Relaxed crystal structures

Li4Ni3SnO8 (C2/m), relaxed in r2SCAN+U:
{"group": "C2/m", "cell": {"a": 10.159, "b": 5.93, "c": 5.933, "beta": 125.57}, "sites": [["Li", "2a", 0, 0, 0], ["Li", "2b", 0, 0.5, 0], ["Li", "4f", 0.25, 0.25, 0.5], ["Ni", "2c", 0, 0, 0.5], ["Ni", "4e", 0.25, 0.25, 0], ["Sn", "2d", 0, 0.5, 0.5], ["O", "4i", 0.2483, 0, 0.793], ["O", "4i", 0.2543, 0, 0.2678], ["O", "8j", 0.0171, 0.2513, 0.7598]]}

Cs4NiO5 (P-1), relaxed in r2SCAN+U:
{"group": "P-1", "cell": {"a": 10.786, "b": 9.547, "c": 5.28, "alpha": 87.11, "beta": 87.04, "gamma": 64.33}, "sites": [["Ni", "1a", 0, 0, 0], ["Ni", "1b", 0, 0, 0.5], ["Cs", "2i", 0.2221, 0.1846, 0.3637], ["Cs", "2i", 0.3745, 0.4245, 0.6145], ["Cs", "2i", 0.9031, 0.3687, -0.1107], ["Cs", "2i", 0.3873, 0.8537, 0.9031], ["O", "2i", 0.8975, -0.0289, 0.2727], ["O", "2i", 0.125, 0.963, 0.2302], ["O", "2i", 0.4458, 0.5013, 0.0954], ["O", "2i", 0.9504, 0.4929, 0.4129], ["O", "2i", 0.5075, 0.9358, 0.4169]]}

Cs3NiO2(O2)2 (P-1), relaxed in r2SCAN+U:
{"group": "P-1", "cell": {"a": 5.364, "b": 9.238, "c": 10.94, "alpha": 103.19, "beta": 103.69, "gamma": 106.77}, "sites": [["Cs", "2i", 0.0384, 0.3914, 0.1711], ["Cs", "2i", 0.2231, 0.1942, 0.773], ["Cs", "2i", 0.4351, 0.774, 0.6003], ["Ni", "2i", 0.2518, 0.0014, 0.0019], ["O", "2i", 0.0985, 0.0675, 0.12], ["O", "2i", 0.1246, 0.9998, 0.5009], ["O", "2i", 0.1575, 0.4415, 0.628], ["O", "2i", 0.378, 0.5047, 0.9984], ["O", "2i", 0.3973, 0.9326, 0.8805], ["O", "2i", 0.4043, 0.4402, 0.6279]]}
